Relaxed structures from a DFT study of an O vacancy near the interface of amorphous La2O3 on amorphous HfO2

They can include metastable forms and reference structures, such as a clean host or a free molecule. Learned potentials proposed many of the starting structures, and made any amorphous part.

A periodic cell (Hf40La36O133), relaxed in r2SCAN:
209
Lattice="11 0 0 0 11 0 0 0 24.8596" pbc="T T T"
La 1.981 9.3 0
La 1.248 4.849 0.331
O 4.423 6.18 0.259
Hf 9.633 7.154 0.282
O 8.281 2.259 0.381
O 0.529 7.553 0.725
O 0.657 10.879 0.831
La 7.689 10.543 1
La 4.431 1.913 1.078
La 7.595 4.429 1.413
O 0.43 3.029 1.499
O 8.834 8.487 1.477
O 9.562 5.609 1.601
O 5.897 8.553 1.565
O 2.836 8.665 1.993
O 6.09 0.597 2.352
O 4.054 3.668 2.434
O 1.616 5.715 2.704
La 4.09 5.91 2.757
La 0.74 0.768 2.937
O 3.245 0.776 3.037
O 6.427 5.639 3.035
La 0.795 7.936 3.118
La 4.565 9.743 3.2
O 9.362 0.179 3.275
La 7.699 7.589 3.454
La 10.962 4.275 3.577
La 7.623 1.415 4.029
O 9.79 7.815 4.425
O 1.008 9.95 4.358
La 3.559 2.613 4.521
O 6.429 9.126 4.536
O 1.069 2.457 4.563
O 3.994 4.951 4.973
O 3.647 8.171 5.016
O 5.815 2.334 5.327
O 0.376 4.998 5.721
La 9.868 10.026 5.664
La 6.192 4.67 5.814
O 7.369 6.632 5.92
O 8.262 0.685 6.093
La 2.509 10.015 6.168
La 2.486 6.243 6.387
La 9.716 6.56 6.522
O 0.786 7.906 6.471
La 5.589 8.162 6.583
O 2.969 2.194 6.861
La 0.782 2.752 6.96
O 4.893 10.402 7.085
O 0.552 10.826 7.149
La 6.444 1.161 7.386
O 4.651 5.814 7.663
O 9.195 8.752 7.688
O 6.502 3.486 7.986
O 3.14 8.404 7.999
O 1.928 4.67 8.082
La 3.988 3.495 8.546
La 0.58 8.818 8.61
O 9.721 5.839 8.79
O 5.893 8.17 9.126
O 0.495 2.346 9.309
La 4.318 10.001 9.398
O 7.429 0.25 9.498
La 7.772 4.819 9.544
O 4.545 1.348 9.562
La 8.021 8.982 9.704
La 3.924 6.72 9.801
O 2.054 10.297 9.982
La 0.576 4.904 10.052
O 1.66 7.096 10.108
La 9.708 1.03 10.17
O 10.197 9.629 10.438
O 9.148 3.387 10.599
O 2.82 3.798 10.579
La 2.087 1.406 10.807
O 5.877 4.093 11.033
La 6.165 1.774 11.314
O 3.895 8.575 11.519
O 7.806 5.988 11.672
La 1.29 8.844 11.801
O 8.374 1.177 12.15
O 0.088 1.371 12.242
O 4.385 5.889 12.263
O 7.633 9.555 12.323
O 3.9 1.597 12.363
O 10.778 7.065 12.365
O 0.92 4.635 12.498
Hf 6.32 5.166 12.74
La 9.608 3.245 12.929
La 3.142 3.867 12.874
La 8.665 7.673 13.079
O 2.049 10.761 13.192
O 7.159 3.332 13.299
Hf 4.221 7.679 13.27
O 6.052 0.772 13.618
O 6.215 7.186 13.631
O 2.221 7.496 13.589
Hf 8.055 10.969 13.643
Hf 0.736 6.166 13.851
Hf 3.902 0.363 14.006
O 9.892 9.881 14.123
Hf 0.438 0.596 14.163
O 4.412 9.418 14.378
O 5.219 4.422 14.459
O 9.588 1.51 14.564
O 1.337 2.312 14.647
O 10.586 4.564 14.756
O 7.906 5.859 14.804
Hf 6.289 2.487 14.94
O 2.376 5.059 14.921
O 4.186 2.032 15.038
O 10.304 7.248 15.024
O 7.639 8.986 15.399
O 4.451 7.061 15.453
O 7.487 0.809 15.678
Hf 6.55 7.129 15.711
O 2.692 10.871 15.859
O 8.061 3.367 16.043
Hf 1.125 3.733 16.017
Hf 4.134 4.911 16.121
Hf 9.363 5.439 16.146
Hf 9.707 8.924 16.057
O 10.982 0.047 16.206
O 5.101 0.021 16.406
Hf 3.945 9.086 16.367
Hf 9.285 1.448 16.686
O 5.457 3.036 16.85
O 2.929 3.444 16.877
O 0.379 5.691 16.895
O 8.663 7.209 17.03
Hf 6.816 10.273 17.007
Hf 3.77 1.541 17.152
O 10.665 2.928 17.171
O 5.938 5.595 17.186
O 2.225 8.38 17.163
O 5.749 8.46 17.187
O 8.815 10.438 17.413
Hf 1.451 10.354 17.532
O 3.344 6.063 17.622
O 10.85 8.938 17.722
Hf 7.102 3.68 17.861
O 1.851 1.394 18.008
O 8.751 4.895 18.052
O 7.887 1.837 18.196
O 3.496 10.335 18.226
Hf 1.424 6.636 18.283
O 1.426 4.514 18.975
Hf 4.835 6.274 18.955
O 6.244 10.336 18.951
O 10.104 1.064 19.077
O 4.621 1.704 19.11
Hf 0.578 2.638 19.159
Hf 8.886 6.539 19.18
O 8.475 8.521 19.211
Hf 9.85 10.026 19.311
O 0.932 10.337 19.54
O 6.845 6.527 19.63
O 10.858 6.984 19.632
O 4.458 4.57 19.813
O 7.035 3.441 19.863
Hf 4.469 10.805 19.921
O 2.721 6.656 20.066
O 4.78 7.973 20.056
Hf 6.687 8.646 20.133
Hf 8.439 1.877 20.341
O 9.951 3.307 20.299
O 1.732 2.615 20.819
Hf 5.258 2.852 20.777
Hf 2.43 4.694 20.803
O 8.48 10.78 20.764
O 3.155 9.667 21.122
O 10.343 9.15 21.224
O 9.062 5.886 21.253
O 5.756 9.987 21.382
O 0.642 5.238 21.458
Hf 1.227 9.973 21.45
O 4.134 1.079 21.63
O 6.71 1.688 21.633
Hf 3.612 7.663 21.824
O 7.555 7.976 21.787
Hf 10.816 7.058 21.908
O 3.727 3.523 22.007
Hf 10.128 4.069 22.256
O 6.123 4.25 22.273
O 9.094 2.22 22.402
O 1.54 8.147 22.4
Hf 7.352 5.964 22.458
Hf 8.546 9.616 22.538
O 2.982 5.862 22.572
O 5.377 6.7 22.65
O 1.1 0.452 22.685
Hf 2.479 2.047 22.815
Hf 5.034 10.746 23.105
O 0.668 3.158 23.319
O 9.669 8.114 23.323
O 8.404 4.428 23.395
Hf 7.268 2.595 23.479
Hf 4.514 4.78 23.591
O 10.617 5.792 23.614
O 4.136 8.85 23.605
O 6.718 9.464 23.833
O 9.074 10.781 23.973
O 3.379 0.581 24.092
O 6.084 1.012 24.207
O 3.104 3.414 24.379
O 7.418 6.641 24.418
La 10.473 1.519 24.569
Hf 5.693 7.779 24.618
O 5.894 3.679 24.739

A periodic cell (Hf40La36O133, charge +1, net moment 1 μB), relaxed in r2SCAN:
209
Lattice="11 0 0 0 11 0 0 0 24.8596" pbc="T T T"
La 1.265 4.839 0.295
O 4.431 6.154 0.27
Hf 9.655 7.162 0.292
O 8.266 2.27 0.401
O 0.55 7.533 0.734
O 0.642 10.873 0.832
La 7.68 10.531 0.979
La 4.429 1.907 1.064
La 7.576 4.478 1.305
O 0.422 3.044 1.492
O 8.855 8.504 1.481
O 9.544 5.636 1.649
O 5.901 8.507 1.584
O 2.84 8.677 1.996
O 6.096 0.59 2.358
O 4.039 3.662 2.427
O 1.622 5.716 2.767
La 4.102 5.895 2.752
La 0.773 0.78 2.924
O 3.261 0.767 3.043
O 6.463 5.573 3.062
La 0.799 7.955 3.124
La 4.58 9.733 3.201
O 9.389 0.243 3.295
La 7.708 7.584 3.445
La 10.97 4.306 3.549
La 7.617 1.441 3.982
O 9.788 7.84 4.421
O 1.016 9.964 4.359
O 1.085 2.485 4.542
La 3.571 2.606 4.516
O 6.499 9.178 4.54
O 3.952 4.952 4.973
O 3.703 8.184 5.021
O 5.855 2.381 5.306
La 9.872 10.072 5.643
O 0.208 4.942 5.748
La 6.115 4.708 5.868
O 7.394 6.603 5.884
O 8.335 0.824 6.071
La 2.531 10.036 6.163
La 2.488 6.252 6.401
O 0.802 7.909 6.462
La 9.713 6.62 6.552
La 5.62 8.199 6.579
O 2.986 2.173 6.849
La 0.793 2.717 6.957
O 4.929 10.422 7.071
O 0.569 10.858 7.124
La 6.482 1.18 7.378
O 4.655 5.812 7.63
O 9.196 8.802 7.67
O 6.528 3.496 7.98
O 1.928 4.655 8.047
O 3.162 8.424 7.978
La 3.98 3.482 8.56
La 0.599 8.855 8.604
O 9.704 5.88 8.812
O 5.909 8.17 9.116
O 0.501 2.345 9.301
La 4.336 10.012 9.395
O 7.439 0.257 9.481
O 4.555 1.356 9.554
La 7.774 4.837 9.574
La 8.035 8.994 9.716
La 3.937 6.728 9.815
La 0.574 4.908 10.046
O 2.074 10.303 9.972
O 1.674 7.1 10.079
La 9.709 1.044 10.181
O 10.218 9.643 10.421
O 9.171 3.403 10.596
O 2.816 3.807 10.569
La 2.081 1.403 10.823
O 5.877 4.098 11.034
La 6.162 1.78 11.325
O 3.902 8.568 11.51
O 7.813 5.976 11.694
La 1.296 8.841 11.799
O 8.37 1.184 12.149
O 0.084 1.372 12.242
O 4.383 5.89 12.262
O 7.646 9.556 12.309
O 3.898 1.6 12.361
O 10.781 7.075 12.362
O 0.917 4.64 12.491
Hf 6.316 5.165 12.754
La 9.604 3.25 12.939
La 3.136 3.87 12.878
La 8.666 7.672 13.089
O 2.046 10.762 13.184
O 7.151 3.326 13.301
Hf 4.223 7.679 13.274
O 6.048 0.766 13.617
O 6.214 7.184 13.634
O 2.222 7.496 13.584
Hf 8.057 10.969 13.642
Hf 0.734 6.169 13.85
Hf 3.898 0.361 14.005
O 9.888 9.878 14.123
Hf 0.436 0.592 14.166
O 4.407 9.417 14.377
O 5.211 4.419 14.462
O 9.585 1.505 14.562
O 1.332 2.311 14.644
O 10.585 4.566 14.755
O 7.9 5.852 14.81
Hf 6.284 2.479 14.943
O 2.371 5.059 14.92
O 4.181 2.028 15.038
O 10.301 7.245 15.025
O 7.637 8.98 15.401
O 4.448 7.059 15.453
O 7.486 0.801 15.676
Hf 6.547 7.126 15.716
O 2.686 10.868 15.858
O 8.057 3.357 16.043
Hf 1.121 3.732 16.016
Hf 4.127 4.91 16.124
Hf 9.361 5.437 16.149
Hf 9.706 8.923 16.059
O 10.976 0.038 16.207
O 5.097 0.018 16.41
Hf 3.941 9.082 16.368
Hf 9.281 1.442 16.687
O 5.451 3.031 16.852
O 2.923 3.441 16.877
O 0.376 5.689 16.9
O 8.663 7.204 17.037
Hf 6.811 10.268 17.009
Hf 3.764 1.537 17.15
O 10.661 2.922 17.17
O 5.933 5.591 17.191
O 2.22 8.376 17.161
O 5.745 8.456 17.189
O 8.81 10.43 17.417
Hf 1.448 10.348 17.533
O 3.338 6.061 17.628
O 10.848 8.928 17.727
Hf 7.098 3.675 17.858
O 1.847 1.388 18.01
O 8.747 4.888 18.052
O 7.879 1.828 18.195
O 3.491 10.325 18.229
Hf 1.418 6.638 18.284
O 1.418 4.508 18.981
Hf 4.833 6.267 18.956
O 6.24 10.325 18.956
O 10.098 1.059 19.073
O 4.615 1.694 19.111
Hf 0.574 2.63 19.156
Hf 8.882 6.532 19.179
O 8.471 8.514 19.219
Hf 9.846 10.019 19.309
O 0.927 10.332 19.544
O 6.844 6.518 19.643
O 10.851 6.976 19.643
O 4.45 4.564 19.814
O 7.029 3.433 19.86
Hf 4.465 10.794 19.92
O 2.711 6.652 20.075
O 4.776 7.964 20.061
Hf 6.683 8.636 20.138
Hf 8.434 1.87 20.331
O 9.945 3.298 20.303
O 1.724 2.606 20.823
Hf 5.251 2.843 20.768
Hf 2.42 4.685 20.8
O 8.479 10.774 20.765
O 3.152 9.66 21.133
O 10.337 9.142 21.23
O 9.058 5.872 21.265
O 5.755 9.977 21.388
O 0.637 5.232 21.472
Hf 1.222 9.967 21.451
O 4.128 1.07 21.635
O 6.704 1.678 21.627
Hf 3.601 7.654 21.822
O 7.553 7.967 21.799
Hf 10.811 7.052 21.91
O 3.724 3.515 22.003
Hf 10.117 4.062 22.256
O 6.125 4.239 22.269
O 9.087 2.216 22.406
O 1.533 8.14 22.403
Hf 7.348 5.953 22.458
Hf 8.548 9.609 22.53
O 2.971 5.854 22.586
O 1.093 0.444 22.692
O 5.372 6.687 22.658
Hf 2.474 2.034 22.808
Hf 5.025 10.73 23.105
O 0.662 3.155 23.323
O 9.675 8.117 23.337
O 8.392 4.416 23.415
Hf 7.262 2.572 23.465
Hf 4.509 4.773 23.572
O 10.607 5.783 23.631
O 4.13 8.836 23.614
O 6.71 9.445 23.847
O 9.049 10.796 23.962
O 3.374 0.568 24.097
O 6.084 0.993 24.208
O 3.098 3.4 24.374
O 7.412 6.615 24.44
La 10.464 1.517 24.567
Hf 5.684 7.765 24.621
O 5.875 3.657 24.721
La 1.98 9.303 24.854

A periodic cell (Hf40La36O133, charge +1, net moment 1 μB), relaxed in r2SCAN:
209
Lattice="11 0 0 0 11 0 0 0 24.8596" pbc="T T T"
La 1.93 9.246 0.094
La 1.343 4.879 0.191
O 4.439 6.114 0.27
Hf 9.635 7.173 0.342
O 8.254 2.283 0.418
O 0.635 10.902 0.824
O 0.471 7.578 0.895
La 7.687 10.59 0.985
La 4.43 1.893 1.065
La 7.498 4.492 1.314
O 0.446 3.026 1.421
O 8.706 8.513 1.433
O 5.799 8.427 1.634
O 9.451 5.655 1.707
O 2.79 8.651 2.091
O 6.079 0.57 2.383
O 1.752 5.558 2.434
O 4.298 3.619 2.489
La 4.121 5.887 2.732
La 0.745 0.759 2.925
O 3.222 0.811 3.033
O 6.479 5.576 3.129
La 4.531 9.736 3.221
O 9.335 0.316 3.266
La 10.999 4.306 3.375
La 7.668 7.612 3.428
La 0.878 7.806 3.407
La 7.572 1.492 3.99
O 9.703 8.053 4.439
O 1.013 9.998 4.403
La 3.523 2.634 4.51
O 1.01 2.546 4.571
O 6.415 9.149 4.567
O 3.933 4.974 4.999
O 0.486 5.791 5.035
O 3.609 8.187 5.031
O 5.792 2.387 5.355
La 9.849 10.105 5.651
La 6.109 4.709 5.863
O 7.397 6.599 5.924
O 8.332 0.881 6.07
La 2.534 10.083 6.226
La 2.471 6.3 6.42
La 9.729 6.686 6.471
O 0.793 8.085 6.51
La 5.594 8.188 6.591
O 2.922 1.85 6.8
La 0.74 2.36 6.994
O 4.994 10.386 7.119
O 0.52 10.945 7.197
La 6.487 1.177 7.401
O 4.567 5.721 7.709
O 9.176 8.787 7.667
O 1.74 4.459 7.787
O 6.486 3.484 8.008
O 3.184 8.455 7.989
La 3.895 3.4 8.44
La 0.593 8.843 8.644
O 9.722 5.791 8.679
O 5.918 8.11 9.129
O 0.552 2.289 9.37
La 4.349 9.973 9.421
O 7.429 0.246 9.498
O 4.513 1.347 9.581
La 7.775 4.833 9.552
La 8.014 8.982 9.716
La 0.566 4.836 9.945
La 3.967 6.651 9.873
O 1.677 7.032 10.01
O 2.072 10.299 10
La 9.711 1.006 10.223
O 2.875 3.953 10.445
O 10.194 9.613 10.45
O 9.198 3.406 10.569
La 2.112 1.374 10.87
O 5.917 4.106 11.078
La 6.158 1.799 11.323
O 3.896 8.555 11.523
O 7.838 6.003 11.674
La 1.327 8.815 11.806
O 8.365 1.195 12.155
O 0.082 1.338 12.247
O 4.429 5.902 12.279
O 7.638 9.569 12.319
O 3.911 1.655 12.387
O 10.803 7.082 12.362
O 0.931 4.629 12.455
La 3.164 3.928 12.819
Hf 6.372 5.176 12.78
La 9.634 3.242 12.928
La 8.687 7.695 13.084
O 2.067 10.767 13.17
O 7.194 3.336 13.325
Hf 4.249 7.689 13.298
O 6.049 0.78 13.622
O 6.24 7.204 13.645
O 2.243 7.473 13.582
Hf 8.055 10.979 13.653
Hf 0.742 6.154 13.839
Hf 3.906 0.381 14.023
O 9.894 9.875 14.12
Hf 0.442 0.571 14.175
O 4.413 9.431 14.384
O 5.227 4.418 14.462
O 9.596 1.498 14.565
O 1.337 2.294 14.637
O 10.596 4.562 14.741
O 7.913 5.849 14.795
O 2.389 5.04 14.899
Hf 6.297 2.493 14.952
O 10.315 7.244 15.022
O 4.193 2.033 15.065
O 7.647 8.992 15.406
O 4.463 7.063 15.456
O 7.491 0.805 15.682
Hf 6.569 7.132 15.727
O 2.691 10.867 15.861
O 8.069 3.361 16.05
Hf 1.135 3.719 15.998
Hf 4.139 4.903 16.127
Hf 9.375 5.436 16.143
Hf 9.714 8.923 16.063
O 10.982 0.022 16.209
O 5.102 0.018 16.424
Hf 3.95 9.086 16.378
Hf 9.289 1.442 16.693
O 5.458 3.046 16.861
O 2.923 3.444 16.887
O 0.39 5.683 16.887
O 8.658 7.202 17.025
Hf 6.819 10.272 17.024
Hf 3.77 1.537 17.164
O 10.675 2.921 17.16
O 5.944 5.596 17.195
O 2.228 8.375 17.163
O 5.757 8.46 17.193
O 8.819 10.429 17.423
Hf 1.453 10.34 17.546
O 3.346 6.06 17.627
O 10.851 8.923 17.732
Hf 7.11 3.684 17.863
O 1.852 1.38 18.012
O 8.763 4.894 18.05
O 7.885 1.828 18.195
O 3.496 10.319 18.24
Hf 1.42 6.626 18.288
O 1.415 4.52 18.988
Hf 4.833 6.269 18.965
O 6.245 10.321 18.971
O 10.11 1.054 19.067
O 4.623 1.684 19.115
Hf 0.58 2.631 19.15
Hf 8.888 6.532 19.185
O 8.472 8.511 19.221
Hf 9.851 10.014 19.319
O 10.851 6.978 19.639
O 0.933 10.314 19.558
O 6.846 6.517 19.653
O 4.451 4.563 19.813
O 7.038 3.434 19.859
Hf 4.471 10.785 19.935
O 2.721 6.647 20.085
O 4.777 7.969 20.072
Hf 6.687 8.632 20.154
Hf 8.44 1.867 20.333
O 9.952 3.302 20.292
O 1.741 2.606 20.801
Hf 5.258 2.84 20.764
Hf 2.414 4.684 20.806
O 8.486 10.772 20.768
O 10.333 9.138 21.245
O 3.159 9.657 21.162
O 9.059 5.876 21.265
O 5.761 9.972 21.408
O 0.637 5.253 21.484
Hf 1.224 9.959 21.472
O 4.136 1.066 21.639
O 6.713 1.678 21.62
Hf 3.594 7.646 21.843
O 7.561 7.965 21.817
Hf 10.793 7.067 21.934
O 3.728 3.514 21.995
Hf 10.114 4.069 22.242
O 6.133 4.239 22.25
O 9.095 2.222 22.392
O 1.526 8.131 22.427
Hf 7.346 5.947 22.459
Hf 8.545 9.615 22.549
O 2.955 5.844 22.618
O 1.079 0.46 22.673
O 5.362 6.678 22.654
Hf 2.486 2.019 22.799
Hf 5.005 10.703 23.125
O 0.676 3.162 23.275
O 8.394 4.409 23.403
O 9.688 8.156 23.385
Hf 7.272 2.558 23.465
Hf 4.527 4.759 23.552
O 10.583 5.816 23.644
O 4.106 8.81 23.647
O 6.69 9.434 23.879
O 9.011 10.852 23.944
O 3.358 0.55 24.091
O 6.074 0.983 24.207
O 3.125 3.374 24.366
O 7.385 6.584 24.441
La 10.481 1.546 24.552
Hf 5.679 7.756 24.639
O 5.878 3.638 24.689

A periodic cell (Hf40La36O133, charge -1, net moment 1 μB), relaxed in r2SCAN:
209
Lattice="11 0 0 0 11 0 0 0 24.8596" pbc="T T T"
La 1.917 9.203 0.108
La 1.317 4.864 0.229
O 4.439 6.129 0.26
Hf 9.59 7.137 0.34
O 8.265 2.269 0.372
O 0.681 10.902 0.816
O 0.433 7.554 0.893
La 7.714 10.614 1.025
La 4.414 1.889 1.076
O 0.422 3.02 1.42
O 8.68 8.49 1.417
La 7.444 4.423 1.451
O 5.785 8.454 1.618
O 9.399 5.623 1.692
O 2.791 8.591 2.079
O 6.038 0.572 2.356
O 1.732 5.536 2.419
O 4.34 3.632 2.476
La 4.073 5.912 2.738
La 0.674 0.748 2.933
O 3.179 0.823 3.017
O 9.244 0.299 3.071
O 6.418 5.642 3.142
La 4.492 9.746 3.21
La 10.916 4.283 3.409
La 7.636 7.636 3.437
La 0.846 7.789 3.429
La 7.519 1.444 4.034
O 9.675 8.026 4.441
O 0.979 10 4.41
O 0.96 2.533 4.548
La 3.483 2.649 4.508
O 6.367 9.18 4.531
O 3.901 4.977 4.984
O 0.507 5.844 4.96
O 3.575 8.215 5.014
O 5.74 2.375 5.357
La 9.831 10.03 5.712
La 6.127 4.711 5.813
O 7.341 6.669 5.924
O 8.276 0.738 6.059
La 2.523 10.16 6.246
La 2.445 6.337 6.41
La 9.69 6.606 6.473
O 0.72 8.069 6.527
La 5.563 8.229 6.574
O 2.83 1.832 6.747
La 0.617 2.384 6.981
O 5.007 10.446 7.123
O 0.486 10.935 7.216
La 6.555 1.241 7.474
O 1.638 4.468 7.741
O 4.441 5.78 7.704
O 9.141 8.779 7.668
O 6.279 3.569 7.955
O 3.152 8.531 7.95
La 3.821 3.404 8.36
O 9.685 5.891 8.743
La 0.575 8.838 8.651
O 5.877 8.089 9.094
O 0.563 2.252 9.363
La 4.402 10.001 9.399
La 7.845 4.665 9.526
O 7.164 0.027 9.578
O 4.424 1.388 9.584
La 8.003 8.877 9.719
La 3.986 6.655 9.85
La 0.551 4.862 9.958
O 1.692 7.068 10.023
O 2.092 10.29 10.021
La 9.671 1.034 10.183
O 2.886 4.016 10.419
O 10.176 9.647 10.435
O 9.471 3.575 10.7
La 2.111 1.368 10.839
O 5.958 4.058 11.104
La 6.12 1.737 11.289
O 3.936 8.576 11.537
O 7.825 6.035 11.641
La 1.361 8.819 11.79
O 8.364 1.209 12.125
O 0.092 1.314 12.264
O 4.476 5.91 12.268
O 3.9 1.653 12.402
O 10.832 7.086 12.376
O 7.652 9.559 12.369
O 0.986 4.647 12.48
La 3.203 3.949 12.771
Hf 6.415 5.162 12.757
La 9.698 3.244 12.952
La 8.71 7.689 13.082
O 2.086 10.741 13.198
Hf 4.288 7.695 13.288
O 7.245 3.345 13.354
Hf 8.071 0 13.64
O 6.063 0.783 13.627
O 2.285 7.472 13.581
O 6.271 7.202 13.662
Hf 0.781 6.165 13.848
Hf 3.918 0.381 14.027
O 9.914 9.872 14.123
Hf 0.451 0.551 14.159
O 4.44 9.432 14.396
O 5.252 4.415 14.461
O 9.6 1.472 14.577
O 1.333 2.278 14.655
O 10.635 4.578 14.758
O 7.95 5.855 14.81
Hf 6.32 2.501 14.946
O 2.421 5.033 14.904
O 10.347 7.254 15.037
O 4.212 2.026 15.078
O 7.671 8.985 15.431
O 4.488 7.062 15.463
O 7.498 0.804 15.692
Hf 6.592 7.128 15.73
O 2.716 10.864 15.877
Hf 1.163 3.713 15.997
O 8.099 3.356 16.061
Hf 4.162 4.898 16.119
Hf 9.738 8.932 16.063
O 0 0.007 16.213
Hf 9.408 5.443 16.156
O 5.12 0.009 16.441
Hf 3.973 9.082 16.383
Hf 9.304 1.441 16.691
O 5.482 3.047 16.864
O 2.947 3.441 16.894
O 0.416 5.685 16.897
O 8.691 7.201 17.04
Hf 6.841 10.269 17.028
Hf 3.789 1.534 17.166
O 10.695 2.918 17.161
O 5.966 5.593 17.198
O 2.244 8.373 17.163
O 5.776 8.454 17.207
O 8.838 10.436 17.432
O 3.366 6.058 17.624
Hf 1.47 10.338 17.551
O 10.869 8.924 17.742
Hf 7.132 3.683 17.866
O 1.867 1.379 18.015
O 8.784 4.894 18.058
O 7.906 1.829 18.202
Hf 1.441 6.631 18.293
O 3.509 10.311 18.251
O 1.431 4.52 18.988
Hf 4.849 6.268 18.963
O 6.261 10.33 18.973
O 10.129 1.052 19.083
O 4.638 1.688 19.114
Hf 0.592 2.634 19.152
Hf 8.905 6.539 19.186
O 8.482 8.518 19.219
Hf 9.866 10.015 19.329
O 6.858 6.519 19.648
O 10.868 6.981 19.637
O 0.95 10.311 19.564
O 4.461 4.564 19.813
O 7.05 3.439 19.861
Hf 4.483 10.79 19.94
O 2.733 6.649 20.081
O 4.787 7.97 20.066
Hf 6.696 8.636 20.15
Hf 8.451 1.865 20.344
O 9.962 3.306 20.287
O 1.751 2.608 20.799
Hf 5.268 2.845 20.771
Hf 2.426 4.686 20.81
O 8.495 10.769 20.776
O 10.344 9.135 21.248
O 3.169 9.657 21.161
O 9.07 5.887 21.254
O 5.767 9.973 21.405
O 0.646 5.251 21.477
Hf 1.235 9.954 21.479
O 4.145 1.07 21.633
O 6.723 1.682 21.616
Hf 3.61 7.648 21.847
O 7.566 7.966 21.804
Hf 10.798 7.062 21.941
O 3.731 3.513 21.998
Hf 10.125 4.064 22.24
O 6.122 4.248 22.245
O 9.107 2.212 22.386
Hf 7.347 5.95 22.447
O 1.535 8.127 22.432
O 2.965 5.846 22.604
O 5.364 6.687 22.64
Hf 8.543 9.61 22.566
O 1.081 0.465 22.658
Hf 2.489 2.022 22.803
Hf 5.011 10.708 23.128
O 0.681 3.151 23.271
O 8.398 4.411 23.358
O 9.68 8.135 23.378
Hf 7.277 2.574 23.474
Hf 4.529 4.762 23.568
O 10.585 5.802 23.634
O 4.11 8.813 23.645
O 6.699 9.443 23.861
O 9.05 10.82 23.963
O 3.358 0.553 24.076
O 6.07 0.995 24.197
O 3.125 3.381 24.368
O 7.388 6.597 24.41
La 10.486 1.538 24.561
Hf 5.693 7.765 24.638
O 5.889 3.648 24.692
